Relaxed point defects in Ba3SrTi4O12 (I4mm)

Each is one defect in a periodic cell, named by the atoms that it adds and removes. Nearby atoms may have rearranged, and its site needn't be the most stable one. Unless it was free, the lattice is the bulk crystal's, which may come from another functional.

In in place of one Ti atom (Ba12InO48Sr4Ti15, charge -1), loosely relaxed in r2SCAN:
80
Lattice="-7.9115 7.9115 0 7.9115 7.9115 0 0 7.9115 -8.1232" pbc="T T T"
Sr 3.953 11.892 -8.109
Sr 3.914 19.757 -8.093
O -0.116 9.88 -6.179
O -2.001 11.878 -6.192
O 2.028 11.994 -6.206
O -3.924 13.813 -6.185
O 3.993 13.846 -6.181
O 0.012 13.869 -6.167
O -5.927 15.703 -6.183
O -1.948 15.817 -6.176
O 1.984 15.837 -6.181
O 5.936 15.814 -6.178
O -3.828 17.833 -6.204
O 0.02 17.793 -6.182
O 3.95 17.822 -6.191
O -1.967 19.791 -6.186
O 2.012 19.765 -6.194
O 0.011 21.748 -6.171
In 1.978 9.89 -6.13
Ti -2.015 13.842 -6.052
Ti 1.97 17.798 -6.093
Ti -1.986 9.879 -6.039
Ti -5.983 13.841 -6.045
Ti 5.901 13.847 -6.048
Ti 1.929 13.867 -6.047
Ti -1.962 17.793 -6.04
O -1.962 9.861 -4.17
O -5.946 13.85 -4.169
O -1.943 13.873 -4.183
O 1.957 13.886 -4.173
O 5.972 13.875 -4.179
O -1.927 17.766 -4.172
O 1.956 17.775 -4.185
Ba 3.939 7.914 -4.082
Ba -3.97 11.856 -4.095
Ba -0.009 11.858 -4.086
Ba 3.944 11.864 -4.085
Ba 3.939 15.831 -4.095
Ba -0.005 19.772 -4.097
Sr -0.023 7.916 -4.02
O 1.943 9.852 -3.997
Sr -0.017 15.823 -4.045
O 0.02 5.951 -2.128
O -1.939 7.905 -2.136
O 1.977 7.891 -2.102
O -3.93 9.894 -2.124
O 0.002 9.869 -2.096
Ti 1.934 9.888 -2.054
O 3.99 9.899 -2.094
O -5.911 11.868 -2.13
O -1.967 11.871 -2.124
O 2.004 11.882 -2.099
O 5.948 11.869 -2.128
O -3.928 13.834 -2.113
O 3.983 13.838 -2.117
O 0.022 13.865 -2.128
O -1.939 15.818 -2.136
O 1.976 15.82 -2.135
O 0.021 17.778 -2.13
Ti -2.023 5.927 -1.999
Ti 1.94 5.93 -1.997
Ti -5.973 9.89 -2.049
Ti -2.022 9.897 -1.993
Ti 5.887 9.897 -1.997
Ti -2.022 13.84 -2
Ti 1.942 13.836 -1.995
O -5.892 9.926 -0.193
O -1.993 5.912 -0.133
O 2.014 5.91 -0.138
O -1.992 9.912 -0.139
O 2.008 9.92 -0.106
O 5.906 9.914 -0.139
O -1.994 13.822 -0.134
O 2.017 13.807 -0.136
Ba -0.02 3.962 -0.028
Ba -3.965 7.904 -0.032
Ba 0.004 7.922 -0.022
Ba 3.928 7.922 -0.021
Ba -0.002 11.855 -0.021
Ba -0.014 15.815 -0.028

In in place of one Ti atom (Ba12InO48Sr4Ti15, charge +1), loosely relaxed in r2SCAN:
80
Lattice="-7.9115 7.9115 0 7.9115 7.9115 0 0 7.9115 -8.1232" pbc="T T T"
Sr -3.974 11.873 -8.111
O 2.133 11.271 -7.402
O -2.035 11.84 -6.175
O 0.076 13.706 -6.191
O 3.901 13.689 -6.233
O -3.919 13.815 -6.159
O -5.941 15.675 -6.169
O 5.88 15.771 -6.165
Ti 1.979 17.896 -6.192
O -1.966 19.759 -6.173
O 2.012 19.769 -6.171
O -0.109 9.866 -6.115
Ti 1.951 14.047 -6.101
O -1.879 15.769 -6.146
O 1.949 15.832 -6.1
O -3.829 17.752 -6.092
O 0.041 17.787 -6.137
O 3.921 17.793 -6.146
O -0.012 21.737 -6.14
In 1.973 9.782 -5.961
Ti -1.989 9.922 -6.019
Ti -5.986 13.844 -6.01
Ti -2.022 13.873 -6.047
Ti 5.914 13.877 -6.049
Ti -1.964 17.832 -6.02
O 1.984 13.775 -4.245
O -5.951 13.854 -4.153
O -1.928 13.878 -4.168
O 5.938 13.882 -4.181
O -1.973 9.855 -4.147
Ba -3.952 11.884 -4.077
Ba 7.881 11.885 -4.087
Ba 3.939 15.838 -4.076
Sr -0.052 15.852 -4.053
O -1.915 17.765 -4.144
O 1.956 17.808 -4.108
Sr -0.07 7.889 -3.981
Ba -0.045 11.889 -4.036
Ba 3.986 11.89 -4.04
Ba -3.948 15.804 -4.044
O 1.956 9.967 -3.936
Ti -5.995 9.897 -2.229
O 0.006 5.976 -2.12
O -1.948 7.918 -2.134
O 1.975 7.937 -2.089
O -3.924 9.935 -2.099
O 0.016 9.874 -2.063
O 3.975 9.901 -2.059
O -5.924 11.903 -2.087
O -1.934 11.888 -2.12
O 5.901 11.889 -2.127
O -3.92 13.845 -2.081
O 0.042 13.912 -2.134
O 3.96 13.879 -2.103
O -1.941 15.831 -2.134
O 0.009 17.802 -2.124
Ti 1.94 5.889 -1.953
Ti -2.042 5.958 -1.994
O -5.926 7.996 -2.046
Ti 1.931 9.848 -2.035
Ti -2.027 9.899 -1.995
Ti 5.877 9.9 -1.995
O 2.012 11.911 -2.021
Ti -1.984 13.88 -2.013
Ti 1.959 13.798 -1.947
Ba -0.155 3.976 -0.098
O -2.028 5.932 -0.125
O 1.979 5.975 -0.093
O -1.994 9.914 -0.12
O 5.897 9.905 -0.125
O -5.912 9.994 -0.105
Sr -3.701 11.946 -0.142
O -1.951 13.85 -0.131
O 2.01 13.822 -0.102
Ba -3.951 7.931 -0.013
Ba -0.04 7.935 -0.027
Ba 3.967 7.926 -0.031
Ba 7.883 7.928 -0.014
O 2.005 9.913 -0.013
Ba -0.013 11.866 -0.024
